Relaxed structures: Cc Ga2Se3(010) on Ia-3 Ho2O3(110)

4 cells of Ga2Se3(010) on 2 of Ho2O3(110), with [10-1] along [001]; the film is strained by −3.1% and −4.5% in the plane and +2.6% along its normal. The learned potential PET-MAD placed the film on the substrate, for up to three pairs of terminations. DFT then relaxed up to 6 Å on each side of the interface, with the rest of the substrate held and the rest of the film rigid, and the same atoms of each slab alone.

The strained slab of Cc Ga2Se3(010) alone (64 Ga and 96 Se atoms), relaxed in r2SCAN+rVV10:
160
Lattice="6.0621 8.573 0 -12.1241 8.573 0 0 0 35.84" pbc="T T F"
Se -0.729 2.573 6.78
Se -6.791 6.861 6.779
Se -0.728 9.004 6.78
Se -6.79 13.29 6.78
Se -3.477 4.579 6.931
Se 2.586 6.722 6.93
Se -9.539 8.865 6.929
Se -3.477 11.009 6.93
Ga 1.452 2.241 7.391
Ga -4.61 6.529 7.391
Ga 1.453 8.671 7.391
Ga -4.61 12.958 7.391
Se -0.656 5.694 8.839
Se 5.406 7.837 8.838
Se -6.718 9.98 8.838
Se -0.656 12.123 8.838
Ga -1.267 1.634 8.9
Ga -4.331 3.67 8.941
Ga 1.731 5.813 8.941
Ga -7.327 5.92 8.9
Ga -10.393 7.956 8.94
Ga -1.266 8.064 8.901
Ga -4.331 10.099 8.941
Ga -7.328 12.35 8.9
Se 2.403 3.525 9.182
Se -3.659 7.811 9.182
Se 2.402 9.954 9.183
Se -3.658 14.24 9.182
Ga -1.255 4.599 10.93
Ga -7.317 8.885 10.93
Ga -1.255 11.029 10.93
Ga -7.317 15.316 10.93
Se -0.469 2.424 10.966
Se -3.664 4.851 10.981
Se -6.53 6.71 10.965
Se 2.398 6.994 10.981
Se -0.468 8.854 10.966
Se -9.726 9.136 10.98
Se -3.664 11.28 10.981
Se -6.529 13.14 10.965
Ga -4.298 3.52 12.924
Ga 1.764 5.664 12.924
Se -0.636 5.926 12.89
Ga -10.36 7.807 12.924
Se -3.478 7.788 12.905
Se 5.427 8.069 12.89
Se 2.584 9.931 12.905
Ga -4.298 9.95 12.924
Se -6.697 10.212 12.89
Se -9.54 12.075 12.905
Se -0.635 12.355 12.89
Se -3.478 14.218 12.905
Se -0.634 2.451 14.822
Se -6.696 6.737 14.822
Se -0.634 8.881 14.822
Se -6.696 13.167 14.822
Ga 1.758 2.63 14.908
Ga -1.274 4.774 14.944
Ga -4.304 6.917 14.908
Ga 4.788 6.917 14.944
Ga -7.336 9.06 14.944
Ga 1.758 9.06 14.908
Ga -1.274 11.204 14.944
Ga -4.304 13.347 14.908
Se -3.668 4.593 15.031
Se 2.394 6.736 15.031
Se -9.73 8.879 15.031
Se -3.668 11.022 15.031
Ga -1.266 1.378 16.927
Se -0.451 5.644 16.949
Ga -7.328 5.664 16.927
Ga -1.266 7.808 16.927
Se -6.513 9.931 16.949
Ga -7.328 12.094 16.927
Se -0.451 12.074 16.949
Se -6.513 16.361 16.949
Se 2.396 3.782 16.963
Se -3.666 8.069 16.963
Se 2.396 10.212 16.963
Se -3.666 14.499 16.963
Se -0.636 2.711 18.874
Se -3.478 4.573 18.889
Ga -4.298 6.735 18.909
Se 2.584 6.716 18.889
Se -6.697 6.997 18.874
Se -9.54 8.86 18.889
Ga 1.764 8.879 18.909
Se -0.636 9.14 18.874
Ga -10.36 11.022 18.909
Se -3.478 11.003 18.889
Ga -4.298 13.165 18.909
Se -6.697 13.427 18.874
Se -0.634 5.666 20.806
Se 5.428 7.809 20.806
Se -6.696 9.952 20.806
Se -0.634 12.095 20.806
Ga -1.274 1.559 20.928
Ga -4.304 3.702 20.892
Ga -7.336 5.846 20.928
Ga 1.758 5.845 20.892
Ga -10.366 7.988 20.892
Ga -1.274 7.989 20.928
Ga -4.304 10.132 20.892
Ga -7.336 12.275 20.928
Se 2.394 3.521 21.015
Se -3.668 7.807 21.015
Se 2.394 9.951 21.015
Se -3.668 14.237 21.015
Se -0.451 2.43 22.933
Ga -1.266 4.593 22.911
Se -3.666 4.854 22.947
Se -6.513 6.716 22.933
Se 2.396 6.997 22.947
Ga -7.328 8.879 22.911
Se -0.451 8.859 22.933
Se -9.728 9.14 22.947
Ga -1.266 11.022 22.911
Se -3.666 11.284 22.947
Se -6.513 13.146 22.933
Ga -7.328 15.309 22.911
Ga -4.284 3.528 24.908
Ga 1.778 5.671 24.908
Se -0.632 5.926 24.852
Ga -10.346 7.814 24.908
Se -3.501 7.782 24.88
Se 5.43 8.069 24.852
Se 2.561 9.925 24.88
Ga -4.284 9.957 24.908
Se -6.694 10.212 24.852
Se -9.563 12.069 24.88
Se -0.632 12.356 24.852
Se -3.501 14.212 24.88
Se -0.639 2.461 26.66
Se -6.701 6.748 26.66
Se -0.639 8.891 26.66
Se -6.701 13.178 26.66
Ga 1.755 2.703 26.939
Ga -1.301 4.754 26.896
Ga 4.761 6.897 26.896
Ga -4.307 6.989 26.939
Ga -7.363 9.04 26.896
Ga 1.755 9.132 26.939
Ga -1.301 11.184 26.896
Ga -4.307 13.419 26.939
Se -3.688 4.623 27
Se 2.374 6.766 27
Se -9.75 8.909 27
Se -3.688 11.053 27
Ga -1.589 1.18 28.45
Ga -7.651 5.467 28.45
Ga -1.589 7.61 28.45
Ga -7.651 11.897 28.45
Se -0.438 5.67 28.901
Se -6.5 9.956 28.901
Se -0.438 12.099 28.901
Se -6.5 16.386 28.901
Se 2.289 3.642 29.061
Se -3.773 7.929 29.061
Se 2.289 10.072 29.061
Se -3.773 14.358 29.061

The interface (64 Ga, 80 Ho, 120 O and 96 Se atoms), relaxed in r2SCAN+rVV10:
360
Lattice="6.0621 8.573 0 -12.1241 8.573 0 0 0 56" pbc="T T F"
O -3.722 7.93 7.322
O 5.371 7.931 7.322
O -7.019 9.366 7.324
O 2.074 9.366 7.324
O -5.2 5.097 7.389
Ho 1.711 5.082 7.353
O -8.231 13.67 7.389
Ho -1.32 13.655 7.353
O -0.445 5.47 7.522
O -3.476 14.043 7.522
O 2.014 3.032 7.649
Ho -1.734 7.216 7.582
Ho -7.79 11.469 7.557
Ho 1.304 11.469 7.557
O -1.018 11.605 7.649
Ho -4.764 15.79 7.582
O -2.653 3.249 7.717
Ho -4.87 9.745 7.746
Ho 4.224 9.745 7.746
O -5.685 11.822 7.717
Ho -4.736 6.539 8.952
Ho 4.357 6.539 8.952
O -9.849 8.485 8.971
O -0.756 8.485 8.971
O -7.084 6.332 9.088
O 2.009 6.332 9.088
O -0.491 2.248 9.25
Ho -1.49 4.251 9.216
O -3.522 10.822 9.25
Ho -4.521 12.824 9.216
Ho -7.604 8.553 9.283
Ho 1.489 8.553 9.283
O -2.542 6.285 9.362
O -5.573 14.859 9.362
O -5.378 8.656 9.614
O 3.715 8.656 9.614
Ho -10.451 10.581 9.573
Ho -1.358 10.581 9.573
O -8.128 10.746 9.598
O 0.965 10.746 9.598
O -2.55 3.222 11.037
O -5.048 5.572 11.013
Ho -1.327 7.343 10.985
O -5.581 11.795 11.037
O -8.079 14.145 11.013
Ho -4.358 15.916 10.985
O -0.475 5.216 11.118
O -3.506 13.789 11.118
Ho -1.342 1.348 11.198
Ho -7.377 5.638 11.216
Ho 1.716 5.639 11.216
Ho -4.373 9.921 11.198
O 2.035 3.442 11.291
O -0.997 12.015 11.291
Ho -4.73 3.365 11.439
O -8.261 7.784 11.357
O 0.833 7.784 11.357
O -11.285 9.36 11.376
O -2.192 9.36 11.376
Ho -7.761 11.938 11.439
Ho -1.712 4.426 12.843
O -5.214 8.567 12.763
O 3.879 8.567 12.763
Ho -4.743 12.998 12.843
O -2.309 6.666 12.851
O -5.34 15.239 12.851
O -8.371 10.397 12.995
O 0.722 10.397 12.995
Ho 1.516 2.143 13.083
Ho -4.547 6.43 13.083
Ho 4.547 6.43 13.083
Ho -1.516 10.716 13.083
O -0.722 2.463 13.172
O -3.753 11.036 13.172
O -6.784 6.194 13.316
O 2.309 6.194 13.316
Ho -7.381 8.434 13.324
Ho 1.712 8.434 13.324
O -3.879 4.292 13.404
O -6.91 12.865 13.404
Ho -1.319 0.933 14.699
Ho -4.35 9.506 14.699
O 2.183 3.49 14.774
O -0.848 5.078 14.784
O -0.848 12.063 14.774
O -3.879 13.651 14.784
Ho -1.712 7.223 14.94
O -11.132 9.421 14.862
O -2.039 9.421 14.862
Ho -7.774 11.51 14.94
Ho 1.319 11.51 14.94
Ho -4.743 15.797 14.94
O -8.624 7.648 15.017
O 0.468 7.648 15.017
O -4.023 7.323 15.095
O 5.07 7.323 15.095
O -6.531 9.651 15.105
O 2.562 9.651 15.105
Ho -7.774 5.497 15.18
Ho 1.319 5.497 15.18
O -3.753 4.203 16.475
O -6.784 12.776 16.475
O -0.992 2.098 16.563
Ho 1.319 2.282 16.555
O -4.023 10.671 16.563
Ho -1.712 10.855 16.555
O -6.531 6.57 16.707
O 2.562 6.57 16.707
Ho -1.516 4.287 16.796
Ho -7.578 8.573 16.796
Ho 1.515 8.573 16.796
Ho -4.546 12.86 16.796
O -8.624 10.576 16.884
O 0.469 10.576 16.884
Ho -4.35 6.291 17.036
O -2.039 6.475 17.028
Ho -7.381 14.864 17.036
O -5.07 15.048 17.028
O 0.722 4.37 17.116
O -2.309 12.943 17.116
Ho -4.35 3.076 18.411
Ho -7.381 11.649 18.411
O -8.625 7.495 18.486
O 0.469 7.495 18.486
O -11.132 9.823 18.497
O -2.039 9.823 18.497
O -6.531 9.498 18.575
O 2.562 9.498 18.575
Ho -1.319 1.349 18.652
Ho -7.381 5.636 18.652
Ho 1.712 5.636 18.652
O -4.023 7.725 18.729
O 5.07 7.725 18.729
Ho -4.35 9.922 18.652
O -2.183 3.495 18.807
O -5.214 5.083 18.817
O -5.214 12.069 18.807
O -8.245 13.656 18.817
Ho -10.805 7.64 18.892
Ho -1.712 7.64 18.892
O 0.826 4.269 20.168
O -2.211 12.843 20.181
Ho -7.755 8.712 20.273
Ho 1.309 8.713 20.281
O -8.372 10.931 20.264
O 0.727 10.965 20.298
O -2.318 6.108 20.439
O -5.329 14.69 20.437
Ho 1.501 2.143 20.508
Ho -4.543 6.429 20.502
Ho 4.538 6.44 20.517
O -6.778 6.743 20.544
Ho -1.513 10.691 20.516
O 2.319 6.757 20.572
O -0.741 1.884 20.743
Ho -1.32 4.127 20.748
Ho -4.343 12.715 20.742
O -0.866 8.571 20.787
O -3.777 10.481 20.765
O -9.934 8.565 20.872
Ho -7.356 5.236 22.095
Ho 1.735 5.226 22.103
O -5.068 5.106 22.247
O -6.861 9.389 22.219
O 2.145 9.402 22.249
O 5.232 7.728 22.27
O -3.943 7.786 22.256
O -8.069 13.722 22.278
Ho -1.739 7.203 22.433
Ho -7.769 11.524 22.367
Ho 1.307 11.498 22.384
Ho -4.755 15.791 22.351
O 2.091 3.046 22.473
O -2.572 3.355 22.504
O -0.459 5.361 22.518
O -0.947 11.598 22.537
O -5.567 11.986 22.532
O -3.52 13.932 22.569
Ho -1.664 1.208 22.733
Ho -4.708 9.81 22.656
O -6.979 6.631 23.626
O -0.681 8.656 23.659
O 2.079 6.451 23.816
O -0.292 2.479 23.877
Ho -4.773 6.56 23.933
Ho 4.275 6.607 24.016
O -9.969 8.53 23.994
O -3.416 10.982 24
Ho -1.507 4.308 24.098
O -2.689 6.079 24.127
Ho 1.542 8.474 24.166
Ho -7.587 8.599 24.181
Ho -4.501 12.833 24.16
O -8.187 10.71 24.322
Ho -1.335 10.483 24.359
Ho -10.345 10.654 24.388
O 3.688 8.597 24.452
O -5.547 14.872 24.497
O -5.376 8.668 24.705
O 0.909 10.762 24.668
Ga -4.61 16.112 25.55
Ga -4.813 9.349 26.325
Ga 1.378 11.472 26.308
Se -5.754 4.998 26.395
Se -8.581 6.819 26.387
Se -8.594 13.26 26.388
Se -2.366 2.694 26.479
Se -5.775 11.492 26.526
Se 0.212 0.727 26.554
Se 0.207 7.066 26.585
Se -2.505 8.953 26.567
Ga 1.399 5.152 27.082
Se -2.57 6.009 28.436
Se 3.496 8.117 28.389
Se -5.652 8.228 28.437
Se -8.599 10.259 28.395
Se 0.473 10.412 28.419
Se -2.549 12.441 28.423
Se -5.568 14.705 28.353
Ga -4.971 5.946 28.461
Ga -8.061 7.881 28.474
Ga -7.862 14.348 28.546
Ga -1.991 3.673 28.601
Ga 1.11 8.129 28.565
Ga -10.96 10.079 28.563
Ga -1.953 10.103 28.564
Ga -4.955 12.458 28.55
Se 0.445 3.825 28.816
Se -5.59 4.715 30.49
Se 3.303 4.944 30.513
Se 0.445 6.864 30.526
Se -8.808 7.109 30.549
Ga -1.975 7.113 30.529
Ga 4.126 9.204 30.493
Se -5.576 11.124 30.515
Ga -7.974 11.365 30.513
Ga -1.934 13.524 30.518
Se -2.785 2.776 30.598
Se -11.658 8.912 30.57
Se -2.726 9.288 30.609
Ga 1.098 1.724 32.487
Se 0.278 3.886 32.467
Se -2.565 5.748 32.452
Ga -4.964 6.01 32.487
Se 3.497 7.891 32.452
Se -5.784 8.172 32.467
Ga 1.098 8.153 32.487
Se -8.627 10.035 32.452
Se 0.278 10.316 32.467
Se -2.565 12.178 32.452
Ga -4.964 12.44 32.487
Se -5.784 14.602 32.467
Se -2.567 2.793 34.385
Se -8.629 7.08 34.385
Se -2.567 9.223 34.385
Se -8.629 13.509 34.385
Ga 1.104 4.757 34.47
Ga -1.926 6.9 34.506
Ga -4.958 9.043 34.47
Ga 4.136 9.043 34.506
Ga -7.988 11.186 34.506
Ga 1.104 11.187 34.47
Ga -1.926 13.33 34.506
Ga -4.958 15.473 34.47
Se -5.595 4.938 34.593
Se 0.467 7.081 34.593
Se -11.657 9.225 34.593
Se -5.595 11.368 34.593
Se 0.466 3.605 36.525
Ga -1.934 3.866 36.489
Se -2.75 6.029 36.511
Ga 4.128 6.01 36.489
Se -5.596 7.891 36.525
Ga -7.996 8.153 36.489
Se 3.313 8.172 36.511
Se 0.466 10.035 36.525
Se -8.812 10.316 36.511
Ga -1.934 10.296 36.489
Se -2.75 12.459 36.511
Se -5.596 14.321 36.525
Se -2.565 2.533 38.436
Se -8.627 6.82 38.436
Se -2.565 8.963 38.436
Se -8.627 13.25 38.436
Se 0.278 0.671 38.452
Ga 1.098 4.939 38.471
Se -5.784 4.957 38.452
Se 0.278 7.101 38.452
Ga -4.964 9.225 38.471
Se -5.784 11.387 38.452
Ga 1.098 11.368 38.471
Ga -4.964 15.655 38.471
Se -2.567 6.008 40.369
Se 3.495 8.151 40.369
Se -8.629 10.295 40.369
Se -2.567 12.438 40.369
Ga -1.926 3.685 40.491
Ga -4.958 5.829 40.454
Ga -7.988 7.971 40.491
Ga 1.104 7.972 40.454
Ga -11.02 10.115 40.454
Ga -1.926 10.115 40.491
Ga -4.958 12.258 40.454
Ga -7.988 14.401 40.491
Se 0.467 3.866 40.578
Se -5.595 8.153 40.578
Se 0.467 10.296 40.578
Se -5.595 14.583 40.578
Se -2.75 2.814 42.496
Se -5.596 4.677 42.51
Se 3.312 4.958 42.496
Se 0.466 6.82 42.51
Se -8.812 7.101 42.496
Ga -1.934 7.081 42.474
Se -11.658 8.963 42.51
Se -2.749 9.244 42.496
Ga 4.128 9.225 42.474
Se -5.596 11.106 42.51
Ga -7.996 11.368 42.474
Ga -1.934 13.511 42.474
Se 0.301 3.892 44.442
Se -2.568 5.748 44.415
Se 3.494 7.891 44.415
Se -5.761 8.178 44.442
Se -8.63 10.034 44.415
Se 0.3 10.322 44.442
Se -2.568 12.178 44.415
Se -5.762 14.608 44.442
Ga 1.084 1.716 44.47
Ga -4.978 6.003 44.47
Ga 1.084 8.146 44.47
Ga -4.978 12.432 44.47
Se -2.561 2.783 46.222
Se -8.623 7.069 46.222
Se -2.561 9.213 46.222
Se -8.623 13.499 46.222
Ga 1.107 4.685 46.501
Ga -1.9 6.92 46.458
Ga -4.955 8.971 46.501
Ga 4.162 9.063 46.458
Ga 1.107 11.114 46.501
Ga -7.962 11.206 46.458
Ga -1.9 13.35 46.458
Ga -4.955 15.401 46.501
Se -5.574 4.908 46.563
Se 0.488 7.051 46.563
Se -11.637 9.194 46.563
Se -5.575 11.338 46.563
Ga -1.612 4.064 48.013
Ga -7.674 8.35 48.013
Ga -1.611 10.493 48.013
Ga -7.674 14.78 48.013
Se -2.762 6.004 48.464
Se 3.3 8.147 48.464
Se -8.824 10.291 48.464
Se -2.762 12.434 48.464
Se 0.573 3.745 48.623
Se -5.489 8.032 48.623
Se 0.573 10.175 48.623
Se -5.489 14.461 48.623
